Relaxed structures: Fm-3m LaSb(100) on P42/mnm SnO2(100)

3 cells of LaSb(100) on 4 of SnO2(100), with [001] along [001]; the film is strained by −2.0% and −3.1% in the plane and +0.6% along its normal. The learned potential PET-MAD placed the film on the substrate, for up to three pairs of terminations. DFT then relaxed up to 6 Å on each side of the interface, with the rest of the substrate held and the rest of the film rigid, and the same atoms of each slab alone.

The interface (12 La, 64 O, 12 Sb and 32 Sn atoms), relaxed in r2SCAN+rVV10:
120
Lattice="-6.4097 0 0 -3.2048 -9.5039 0 0 0 44.8" pbc="T T F"
O -6.411 -7.779 6.836
O -3.206 -7.779 6.836
O -6.411 -3.027 6.836
O -3.206 -3.027 6.836
Sn -8.013 -7.183 7.871
Sn -4.808 -7.183 7.871
Sn -4.808 -2.431 7.871
Sn -1.603 -2.431 7.871
O -6.41 -6.079 8.73
O -3.205 -6.079 8.73
O -6.41 -1.327 8.73
O -3.205 -1.327 8.73
O -8.013 -8.531 9.388
O -4.809 -8.531 9.388
O -4.809 -3.779 9.388
O -1.604 -3.779 9.388
Sn -6.411 -9.499 10.272
Sn -3.206 -9.499 10.272
Sn -6.411 -4.747 10.272
Sn -3.206 -4.747 10.272
O -8.013 -5.681 11.18
O -4.809 -5.681 11.18
O -4.809 -0.93 11.18
O -1.604 -0.93 11.18
O -6.41 -8.053 11.732
O -3.205 -8.053 11.732
O -6.41 -3.301 11.732
O -3.205 -3.301 11.732
Sn -8.012 -7.128 12.644
Sn -4.807 -7.128 12.644
Sn -4.807 -2.376 12.644
Sn -1.602 -2.376 12.644
O -6.41 -6.204 13.568
O -3.205 -6.204 13.568
O -6.41 -1.452 13.568
O -3.205 -1.452 13.568
O -8.012 -8.58 14.097
O -4.807 -8.58 14.097
O -4.807 -3.828 14.097
O -1.602 -3.828 14.097
Sn -6.41 -4.752 15.02
Sn -3.205 -4.752 15.02
Sn -3.205 0 15.02
Sn 0 0 15.02
O -8.012 -5.676 15.944
O -4.807 -5.676 15.944
O -4.807 -0.923 15.944
O -1.602 -0.923 15.944
O -6.41 -8.052 16.473
O -3.205 -8.052 16.473
O -6.41 -3.3 16.473
O -3.205 -3.3 16.473
Sn -8.012 -7.128 17.396
Sn -4.807 -7.128 17.396
Sn -4.807 -2.376 17.396
Sn -1.602 -2.376 17.396
O -6.41 -6.204 18.32
O -3.205 -6.204 18.32
O -6.41 -1.452 18.32
O -3.205 -1.452 18.32
O -8.012 -8.58 18.849
O -4.807 -8.58 18.849
O -4.807 -3.828 18.849
O -1.602 -3.828 18.849
Sn -6.41 -4.752 19.772
Sn -3.205 -4.752 19.772
Sn -3.205 0 19.772
Sn 0 0 19.772
O -4.807 -5.687 20.727
O -4.807 -0.909 20.694
O -1.603 -0.896 20.685
O -8.013 -5.667 20.754
O -6.423 -3.283 21.2
O -3.194 -3.282 21.2
O -6.426 -8.082 21.291
O -3.19 -8.083 21.292
Sn -4.808 -2.36 22.106
Sn -1.605 -2.355 22.088
Sn -4.809 -7.159 22.185
Sn -8.013 -7.141 22.21
O -6.433 -1.428 23.026
O -3.185 -1.426 23.034
O -6.4 -6.226 23.165
O -3.218 -6.225 23.165
O -4.808 -3.867 23.435
O -4.808 -8.551 23.722
O -1.605 -3.664 23.694
O -8.016 -8.508 23.826
Sn -6.416 -4.696 24.495
Sn -3.203 -4.698 24.498
Sn -6.385 -0.134 24.574
Sn -3.237 -0.133 24.59
O -4.817 -1.268 25.321
O -8.013 -5.512 25.52
O -1.597 -0.585 25.736
O -4.812 -4.684 25.81
La -4.812 -2.78 27.58
Sb -8.007 -9.095 27.913
La -8.013 -5.977 27.885
La -4.81 -9.195 28.042
Sb -1.599 -2.861 27.994
Sb -4.8 -6.067 28.136
La -8.017 -9.101 31.249
La -1.609 -2.776 31.232
Sb -4.814 -2.749 31.175
Sb -4.812 -9.104 31.299
Sb -8.019 -5.937 31.288
La -4.814 -5.905 31.308
Sb -8.021 -9.093 34.533
Sb -4.816 -5.925 34.533
Sb -1.612 -2.757 34.533
La -4.814 -9.095 34.551
La -8.019 -5.928 34.551
La -4.814 -2.76 34.551
La -8.019 -9.088 37.701
La -4.814 -5.92 37.701
La -1.61 -2.752 37.701
Sb -4.815 -9.087 37.87
Sb -8.02 -5.919 37.87
Sb -4.815 -2.751 37.87

The strained slab of Fm-3m LaSb(100) alone (12 La and 12 Sb atoms), relaxed in r2SCAN+rVV10:
24
Lattice="-6.4097 0 0 -3.2048 -9.5039 0 0 0 23.04" pbc="T T F"
Sb -8.024 -9.137 6.568
Sb -4.819 -5.97 6.568
Sb -1.614 -2.802 6.568
La -4.819 -9.138 6.675
La -8.024 -5.97 6.675
La -4.819 -2.802 6.675
La -8.026 -9.143 9.857
Sb -4.821 -9.143 9.889
Sb -8.026 -5.975 9.889
La -4.821 -5.975 9.857
Sb -4.821 -2.807 9.889
La -1.616 -2.808 9.857
Sb -8.028 -9.152 13.147
Sb -4.823 -5.984 13.147
Sb -1.618 -2.816 13.147
La -4.821 -9.154 13.165
La -8.025 -5.986 13.165
La -4.821 -2.818 13.165
La -8.026 -9.147 16.315
La -4.821 -5.979 16.315
La -1.616 -2.811 16.315
Sb -4.822 -9.146 16.484
Sb -8.026 -5.978 16.484
Sb -4.822 -2.81 16.484
